Relaxed surfaces of AgAlO2 (P63/mmc)

Miller indices refer to the conventional cell with roughly a = 2.9 Å, c = 12.2 Å. A slab's termination, or an adsorbate's site, needn't be the most stable one. Unless it was free, the lattice is the bulk crystal's, which may come from another functional.

A (10-10) slab (8 Ag, 8 Al and 16 O atoms), relaxed in r2SCAN:
32
Lattice="2.8799 0 0 0 12.2603 0 0 0 23.5448" pbc="T T F"
Ag 0 9.195 7.074
O 0 7.088 7.246
O 0 11.303 7.246
Al 1.44 6.353 8.082
Al 1.44 12.038 8.082
O 0 0.936 8.776
Ag 0 3.065 8.776
O 0 5.194 8.776
Ag 1.44 9.195 9.676
O 1.44 7.095 9.763
O 1.44 11.296 9.763
Al 0 0.026 10.53
Al 0 6.104 10.53
O 1.44 0.957 11.34
Ag 1.44 3.065 11.332
O 1.44 5.173 11.34
O 0 7.087 12.205
Ag 0 9.195 12.213
O 0 11.303 12.205
Al 1.44 6.156 13.015
Al 1.44 12.234 13.015
O 0 0.965 13.782
O 0 5.166 13.782
Ag 0 3.065 13.869
O 1.44 7.066 14.769
Ag 1.44 9.195 14.769
O 1.44 11.324 14.769
Al 0 0.222 15.463
Al 0 5.908 15.463
O 1.44 0.958 16.299
O 1.44 5.172 16.299
Ag 1.44 3.065 16.471

A (10-10) slab with CO added as an adsorbate (24 Ag, 24 Al, 1 C and 49 O atoms), relaxed in r2SCAN with the first 48 atoms held:
98
Lattice="8.6396 0 0 0 12.2603 0 0 0 23.5448" pbc="T T F"
Ag 0 9.195 5.824
Ag 2.88 9.195 5.824
Ag 5.76 9.195 5.824
O 0 7.088 5.996
O 2.88 7.088 5.996
O 5.76 7.088 5.996
O 0 11.303 5.996
O 2.88 11.303 5.996
O 5.76 11.303 5.996
Al 1.44 6.353 6.832
Al 4.32 6.353 6.832
Al 7.2 6.353 6.832
Al 1.44 12.038 6.832
Al 4.32 12.038 6.832
Al 7.2 12.038 6.832
O 0 0.936 7.526
O 2.88 0.936 7.526
O 5.76 0.936 7.526
Ag 0 3.065 7.526
Ag 2.88 3.065 7.526
Ag 5.76 3.065 7.526
O 0 5.194 7.526
O 2.88 5.194 7.526
O 5.76 5.194 7.526
Ag 1.44 9.195 8.426
Ag 4.32 9.195 8.426
Ag 7.2 9.195 8.426
O 1.44 7.095 8.513
O 4.32 7.095 8.513
O 7.2 7.095 8.513
O 1.44 11.296 8.513
O 4.32 11.296 8.513
O 7.2 11.296 8.513
Al 0 0.026 9.28
Al 2.88 0.026 9.28
Al 5.76 0.026 9.28
Al 0 6.104 9.28
Al 2.88 6.104 9.28
Al 5.76 6.104 9.28
O 1.44 0.957 10.09
O 4.32 0.957 10.09
O 7.2 0.957 10.09
Ag 1.44 3.065 10.082
Ag 4.32 3.065 10.082
Ag 7.2 3.065 10.082
O 1.44 5.173 10.09
O 4.32 5.173 10.09
O 7.2 5.173 10.09
O 2.888 7.083 10.942
O 8.632 7.083 10.942
O 2.883 11.309 10.947
O 5.76 11.303 10.946
O 8.637 11.31 10.947
O 5.76 7.082 10.955
Ag 2.883 9.194 10.953
Ag 5.76 9.19 10.958
Ag 8.636 9.194 10.953
Al 4.318 6.145 11.761
Al 7.201 6.145 11.761
Al 1.44 6.162 11.756
Al 1.44 12.238 11.754
Al 4.322 12.233 11.753
Al 7.198 12.233 11.754
O 5.76 0.95 12.541
O 0.009 5.166 12.545
O 2.87 5.166 12.545
O 5.759 5.155 12.526
O 0.011 0.952 12.572
O 2.87 0.951 12.572
Ag 5.76 3.055 12.641
Ag 0.013 3.063 12.681
Ag 2.867 3.062 12.68
O 1.44 7.107 13.426
O 4.326 7.059 13.514
O 7.193 7.06 13.514
Ag 1.44 9.195 13.479
Ag 4.325 9.167 13.509
Ag 7.194 9.168 13.509
O 1.44 11.304 13.458
O 4.33 11.284 13.491
O 7.19 11.284 13.492
Al 2.926 0.091 14.193
Al 8.594 0.093 14.193
Al 5.76 0.206 14.221
Al 5.759 5.874 14.216
Al 2.89 5.964 14.207
Al 8.629 5.965 14.207
O 4.308 5.158 15.033
O 7.21 5.158 15.033
O 4.301 0.898 15.051
O 7.219 0.899 15.05
O 1.439 5.42 15.128
O 1.441 0.576 15.234
Ag 4.278 3.034 15.249
Ag 7.24 3.035 15.247
Ag 1.439 3.452 15.752
C 1.444 1.512 16.355
O 1.455 1.042 17.443

A (10-10) slab with CO added as an adsorbate (24 Ag, 24 Al, 1 C and 49 O atoms), relaxed in r2SCAN with the first 48 atoms held:
98
Lattice="8.6396 0 0 0 12.2603 0 0 0 23.5448" pbc="T T F"
Ag 0 9.195 5.824
Ag 2.88 9.195 5.824
Ag 5.76 9.195 5.824
O 0 7.088 5.996
O 2.88 7.088 5.996
O 5.76 7.088 5.996
O 0 11.303 5.996
O 2.88 11.303 5.996
O 5.76 11.303 5.996
Al 1.44 6.353 6.832
Al 4.32 6.353 6.832
Al 7.2 6.353 6.832
Al 1.44 12.038 6.832
Al 4.32 12.038 6.832
Al 7.2 12.038 6.832
O 0 0.936 7.526
O 2.88 0.936 7.526
O 5.76 0.936 7.526
Ag 0 3.065 7.526
Ag 2.88 3.065 7.526
Ag 5.76 3.065 7.526
O 0 5.194 7.526
O 2.88 5.194 7.526
O 5.76 5.194 7.526
Ag 1.44 9.195 8.426
Ag 4.32 9.195 8.426
Ag 7.2 9.195 8.426
O 1.44 7.095 8.513
O 4.32 7.095 8.513
O 7.2 7.095 8.513
O 1.44 11.296 8.513
O 4.32 11.296 8.513
O 7.2 11.296 8.513
Al 0 0.026 9.28
Al 2.88 0.026 9.28
Al 5.76 0.026 9.28
Al 0 6.104 9.28
Al 2.88 6.104 9.28
Al 5.76 6.104 9.28
O 1.44 0.957 10.09
O 4.32 0.957 10.09
O 7.2 0.957 10.09
Ag 1.44 3.065 10.082
Ag 4.32 3.065 10.082
Ag 7.2 3.065 10.082
O 1.44 5.173 10.09
O 4.32 5.173 10.09
O 7.2 5.173 10.09
O 2.88 7.088 10.949
O 5.76 7.088 10.949
O 0 7.09 10.95
Ag 0 9.197 10.963
Ag 2.88 9.194 10.962
Ag 5.76 9.194 10.962
O 0 11.305 10.955
O 2.879 11.302 10.953
O 5.76 11.303 10.953
Al 1.437 6.157 11.768
Al 4.32 6.156 11.756
Al 7.203 6.157 11.769
Al 1.439 12.238 11.763
Al 4.32 12.233 11.762
Al 7.201 12.238 11.763
O 0 0.974 12.529
O 2.881 0.964 12.53
O 5.759 0.964 12.53
O 2.882 5.163 12.523
O 5.757 5.163 12.523
Ag 0 3.087 12.623
Ag 2.88 3.064 12.612
Ag 5.76 3.064 12.612
O 0 5.193 12.563
O 1.461 7.077 13.505
O 4.32 7.064 13.511
O 7.179 7.077 13.506
Ag 1.445 9.202 13.518
Ag 4.32 9.194 13.518
Ag 7.195 9.201 13.518
O 1.438 11.329 13.517
O 4.32 11.324 13.518
O 7.201 11.328 13.517
Al 0 0.229 14.208
Al 2.88 0.224 14.21
Al 5.76 0.223 14.21
Al 2.886 5.907 14.197
Al 5.754 5.906 14.198
Al 8.638 5.987 14.26
O 1.44 0.961 15.048
O 4.32 0.959 15.048
O 7.199 0.96 15.048
O 1.452 5.17 15.046
O 4.319 5.173 15.044
O 7.186 5.167 15.045
Ag 1.443 3.067 15.214
Ag 4.32 3.066 15.221
Ag 7.197 3.066 15.213
C 0.026 7.151 16.18
O 0.067 7.43 17.271

A (10-10) slab with CO added as an adsorbate (24 Ag, 24 Al, 1 C and 49 O atoms), relaxed in r2SCAN with the first 48 atoms held:
98
Lattice="8.6396 0 0 0 12.2603 0 0 0 23.5448" pbc="T T F"
Ag 0 9.195 5.824
Ag 2.88 9.195 5.824
Ag 5.76 9.195 5.824
O 0 7.088 5.996
O 2.88 7.088 5.996
O 5.76 7.088 5.996
O 0 11.303 5.996
O 2.88 11.303 5.996
O 5.76 11.303 5.996
Al 1.44 6.353 6.832
Al 4.32 6.353 6.832
Al 7.2 6.353 6.832
Al 1.44 12.038 6.832
Al 4.32 12.038 6.832
Al 7.2 12.038 6.832
O 0 0.936 7.526
O 2.88 0.936 7.526
O 5.76 0.936 7.526
Ag 0 3.065 7.526
Ag 2.88 3.065 7.526
Ag 5.76 3.065 7.526
O 0 5.194 7.526
O 2.88 5.194 7.526
O 5.76 5.194 7.526
Ag 1.44 9.195 8.426
Ag 4.32 9.195 8.426
Ag 7.2 9.195 8.426
O 1.44 7.095 8.513
O 4.32 7.095 8.513
O 7.2 7.095 8.513
O 1.44 11.296 8.513
O 4.32 11.296 8.513
O 7.2 11.296 8.513
Al 0 0.026 9.28
Al 2.88 0.026 9.28
Al 5.76 0.026 9.28
Al 0 6.104 9.28
Al 2.88 6.104 9.28
Al 5.76 6.104 9.28
O 1.44 0.957 10.09
O 4.32 0.957 10.09
O 7.2 0.957 10.09
Ag 1.44 3.065 10.082
Ag 4.32 3.065 10.082
Ag 7.2 3.065 10.082
O 1.44 5.173 10.09
O 4.32 5.173 10.09
O 7.2 5.173 10.09
O -0.001 7.087 10.953
O 2.88 7.087 10.952
O 5.761 7.087 10.953
Ag -0.001 9.195 10.966
Ag 2.88 9.195 10.965
Ag 5.76 9.195 10.965
O -0.001 11.303 10.953
O 2.88 11.304 10.952
O 5.76 11.303 10.953
Al 1.44 6.158 11.762
Al 4.32 6.158 11.763
Al 7.2 6.156 11.763
Al 1.44 12.234 11.763
Al 4.32 12.234 11.763
Al 7.2 12.235 11.763
O 0 0.965 12.53
O 2.88 0.966 12.532
O 5.76 0.965 12.53
O 0.001 5.167 12.533
O 2.88 5.167 12.534
O 5.759 5.167 12.533
Ag 0.004 3.066 12.627
Ag 2.88 3.066 12.631
Ag 5.755 3.066 12.628
O 1.44 7.072 13.511
O 4.32 7.072 13.51
O 7.2 7.067 13.52
Ag 1.44 9.198 13.519
Ag 4.32 9.198 13.518
Ag 7.2 9.197 13.524
O 1.44 11.322 13.512
O 4.32 11.322 13.511
O 7.2 11.326 13.52
Al 0 0.221 14.21
Al 2.88 0.219 14.211
Al 5.76 0.221 14.21
Al 0 5.913 14.211
Al 2.88 5.92 14.209
Al 5.76 5.914 14.211
O 1.438 0.949 15.047
O 4.322 0.948 15.048
O 7.2 0.962 15.046
O 7.2 5.172 15.048
O 1.44 5.19 15.052
O 4.32 5.192 15.053
Ag 7.199 3.066 15.22
Ag 1.438 3.067 15.272
Ag 4.321 3.068 15.278
C 2.886 3.551 17.395
O 2.878 4.421 18.116

A (10-10) slab with CO added as an adsorbate (24 Ag, 24 Al, 1 C and 49 O atoms), relaxed in r2SCAN with the first 48 atoms held:
98
Lattice="8.6396 0 0 0 12.2603 0 0 0 23.5448" pbc="T T F"
Ag 0 9.195 5.824
Ag 2.88 9.195 5.824
Ag 5.76 9.195 5.824
O 0 7.088 5.996
O 2.88 7.088 5.996
O 5.76 7.088 5.996
O 0 11.303 5.996
O 2.88 11.303 5.996
O 5.76 11.303 5.996
Al 1.44 6.353 6.832
Al 4.32 6.353 6.832
Al 7.2 6.353 6.832
Al 1.44 12.038 6.832
Al 4.32 12.038 6.832
Al 7.2 12.038 6.832
O 0 0.936 7.526
O 2.88 0.936 7.526
O 5.76 0.936 7.526
Ag 0 3.065 7.526
Ag 2.88 3.065 7.526
Ag 5.76 3.065 7.526
O 0 5.194 7.526
O 2.88 5.194 7.526
O 5.76 5.194 7.526
Ag 1.44 9.195 8.426
Ag 4.32 9.195 8.426
Ag 7.2 9.195 8.426
O 1.44 7.095 8.513
O 4.32 7.095 8.513
O 7.2 7.095 8.513
O 1.44 11.296 8.513
O 4.32 11.296 8.513
O 7.2 11.296 8.513
Al 0 0.026 9.28
Al 2.88 0.026 9.28
Al 5.76 0.026 9.28
Al 0 6.104 9.28
Al 2.88 6.104 9.28
Al 5.76 6.104 9.28
O 1.44 0.957 10.09
O 4.32 0.957 10.09
O 7.2 0.957 10.09
Ag 1.44 3.065 10.082
Ag 4.32 3.065 10.082
Ag 7.2 3.065 10.082
O 1.44 5.173 10.09
O 4.32 5.173 10.09
O 7.2 5.173 10.09
O 2.882 7.087 10.952
O 5.76 7.087 10.954
O 8.638 7.087 10.952
Ag 2.881 9.196 10.965
Ag 5.76 9.196 10.967
Ag 8.638 9.196 10.965
O 2.881 11.304 10.952
O 5.76 11.303 10.955
O 8.638 11.304 10.952
Al 1.44 6.159 11.762
Al 4.32 6.156 11.763
Al 7.2 6.156 11.763
Al 1.44 12.233 11.763
Al 4.319 12.236 11.763
Al 7.2 12.236 11.763
O 0 0.966 12.531
O 2.88 0.966 12.531
O 5.76 0.966 12.53
O 0.001 5.167 12.533
O 2.879 5.167 12.533
O 5.76 5.167 12.533
Ag 0.01 3.067 12.638
Ag 2.871 3.066 12.638
Ag 5.76 3.067 12.612
O 1.44 7.077 13.5
O 4.321 7.068 13.521
O 7.199 7.068 13.521
Ag 1.44 9.199 13.514
Ag 4.32 9.198 13.525
Ag 7.199 9.198 13.525
O 1.44 11.319 13.502
O 4.321 11.328 13.522
O 7.199 11.328 13.522
Al 0.002 0.221 14.21
Al 2.878 0.221 14.21
Al 5.76 0.227 14.211
Al 0 5.919 14.209
Al 2.879 5.919 14.209
Al 5.76 5.91 14.212
O 1.44 0.938 15.048
O 4.319 0.966 15.046
O 7.201 0.966 15.046
O 4.317 5.173 15.05
O 1.44 5.21 15.053
O 7.202 5.173 15.05
Ag 4.322 3.069 15.217
Ag 7.2 3.069 15.218
Ag 1.442 3.067 15.357
C 1.493 3.669 17.701
O 1.529 4.598 18.339

A (10-10) slab (24 Ag, 24 Al and 48 O atoms), relaxed in HSE06+D4 with the first 48 atoms held:
96
Lattice="8.6396 0 0 0 12.2603 0 0 0 23.5448" pbc="T T F"
Ag 0 9.195 5.824
Ag 2.88 9.195 5.824
Ag 5.76 9.195 5.824
O 0 7.088 5.996
O 2.88 7.088 5.996
O 5.76 7.088 5.996
O 0 11.303 5.996
O 2.88 11.303 5.996
O 5.76 11.303 5.996
Al 1.44 6.353 6.832
Al 4.32 6.353 6.832
Al 7.2 6.353 6.832
Al 1.44 12.038 6.832
Al 4.32 12.038 6.832
Al 7.2 12.038 6.832
O 0 0.936 7.526
O 2.88 0.936 7.526
O 5.76 0.936 7.526
Ag 0 3.065 7.526
Ag 2.88 3.065 7.526
Ag 5.76 3.065 7.526
O 0 5.194 7.526
O 2.88 5.194 7.526
O 5.76 5.194 7.526
Ag 1.44 9.195 8.426
Ag 4.32 9.195 8.426
Ag 7.2 9.195 8.426
O 1.44 7.095 8.513
O 4.32 7.095 8.513
O 7.2 7.095 8.513
O 1.44 11.296 8.513
O 4.32 11.296 8.513
O 7.2 11.296 8.513
Al 0 0.026 9.28
Al 2.88 0.026 9.28
Al 5.76 0.026 9.28
Al 0 6.104 9.28
Al 2.88 6.104 9.28
Al 5.76 6.104 9.28
O 1.44 0.957 10.09
O 4.32 0.957 10.09
O 7.2 0.957 10.09
Ag 1.44 3.065 10.082
Ag 4.32 3.065 10.082
Ag 7.2 3.065 10.082
O 1.44 5.173 10.09
O 4.32 5.173 10.09
O 7.2 5.173 10.09
O 0 7.096 10.94
O 2.88 7.096 10.94
O 5.76 7.096 10.94
O 0 11.295 10.94
O 2.88 11.295 10.94
O 5.76 11.295 10.94
Ag 0 9.195 10.953
Ag 2.88 9.195 10.953
Ag 5.76 9.195 10.953
Al 1.44 6.16 11.741
Al 4.32 6.16 11.741
Al 7.2 6.16 11.741
Al 1.44 12.231 11.741
Al 4.32 12.231 11.741
Al 7.2 12.231 11.741
O 0 0.971 12.496
O 2.88 0.971 12.496
O 5.76 0.971 12.496
O 0 5.16 12.496
O 2.88 5.16 12.496
O 5.76 5.16 12.496
Ag 0 3.065 12.593
Ag 2.88 3.065 12.593
Ag 5.76 3.065 12.593
O 1.44 7.066 13.485
O 4.32 7.066 13.485
O 7.2 7.066 13.485
Ag 1.44 9.195 13.52
Ag 4.32 9.195 13.52
Ag 7.2 9.195 13.52
O 1.44 11.325 13.485
O 4.32 11.325 13.485
O 7.2 11.325 13.485
Al 0 0.23 14.164
Al 2.88 0.23 14.164
Al 5.76 0.23 14.164
Al 0 5.9 14.164
Al 2.88 5.9 14.164
Al 5.76 5.9 14.164
O 1.44 0.968 14.997
O 4.32 0.968 14.997
O 7.2 0.968 14.997
O 1.44 5.162 14.997
O 4.32 5.162 14.997
O 7.2 5.162 14.997
Ag 1.44 3.065 15.203
Ag 4.32 3.065 15.203
Ag 7.2 3.065 15.203

A (10-10) slab with CO added as an adsorbate (24 Ag, 24 Al, 1 C and 49 O atoms), relaxed in HSE06+D4 with the first 48 atoms held:
98
Lattice="8.6396 0 0 0 12.2603 0 0 0 23.5448" pbc="T T F"
Ag 0 9.195 5.824
Ag 2.88 9.195 5.824
Ag 5.76 9.195 5.824
O 0 7.088 5.996
O 2.88 7.088 5.996
O 5.76 7.088 5.996
O 0 11.303 5.996
O 2.88 11.303 5.996
O 5.76 11.303 5.996
Al 1.44 6.353 6.832
Al 4.32 6.353 6.832
Al 7.2 6.353 6.832
Al 1.44 12.038 6.832
Al 4.32 12.038 6.832
Al 7.2 12.038 6.832
O 0 0.936 7.526
O 2.88 0.936 7.526
O 5.76 0.936 7.526
Ag 0 3.065 7.526
Ag 2.88 3.065 7.526
Ag 5.76 3.065 7.526
O 0 5.194 7.526
O 2.88 5.194 7.526
O 5.76 5.194 7.526
Ag 1.44 9.195 8.426
Ag 4.32 9.195 8.426
Ag 7.2 9.195 8.426
O 1.44 7.095 8.513
O 4.32 7.095 8.513
O 7.2 7.095 8.513
O 1.44 11.296 8.513
O 4.32 11.296 8.513
O 7.2 11.296 8.513
Al 0 0.026 9.28
Al 2.88 0.026 9.28
Al 5.76 0.026 9.28
Al 0 6.104 9.28
Al 2.88 6.104 9.28
Al 5.76 6.104 9.28
O 1.44 0.957 10.09
O 4.32 0.957 10.09
O 7.2 0.957 10.09
Ag 1.44 3.065 10.082
Ag 4.32 3.065 10.082
Ag 7.2 3.065 10.082
O 1.44 5.173 10.09
O 4.32 5.173 10.09
O 7.2 5.173 10.09
O 2.889 7.09 10.928
O 5.76 7.089 10.943
O 8.631 7.09 10.928
Ag 2.883 9.193 10.945
Ag 5.76 9.189 10.949
Ag 8.636 9.193 10.944
O 2.883 11.301 10.934
O 5.759 11.294 10.931
O 8.637 11.301 10.933
Al 4.318 6.147 11.74
Al 7.201 6.147 11.74
Al 1.44 6.166 11.734
Al 1.439 12.234 11.731
Al 4.322 12.228 11.729
Al 7.196 12.228 11.729
O 0.01 0.957 12.537
O 2.869 0.957 12.538
O 5.759 0.954 12.507
O 5.76 5.147 12.492
O 0.01 5.16 12.513
O 2.869 5.161 12.514
Ag 5.76 3.053 12.618
Ag 0.015 3.062 12.664
Ag 2.864 3.063 12.663
O 1.439 7.112 13.39
O 1.439 11.303 13.428
O 4.326 7.058 13.484
O 7.193 7.058 13.483
Ag 1.439 9.195 13.478
Ag 4.324 9.164 13.51
Ag 7.194 9.164 13.51
O 4.329 11.28 13.457
O 7.189 11.28 13.455
Al 2.929 0.097 14.142
Al 8.588 0.097 14.143
Al 5.758 0.21 14.174
Al 5.76 5.861 14.172
Al 2.892 5.961 14.162
Al 8.627 5.961 14.161
O 4.301 0.902 14.999
O 7.215 0.901 14.999
O 4.308 5.145 14.982
O 7.211 5.146 14.982
O 1.439 5.428 15.082
O 1.438 0.601 15.17
Ag 4.275 3.029 15.234
Ag 7.243 3.029 15.236
Ag 1.433 3.474 15.714
C 1.429 1.514 16.271
O 1.414 1.042 17.358
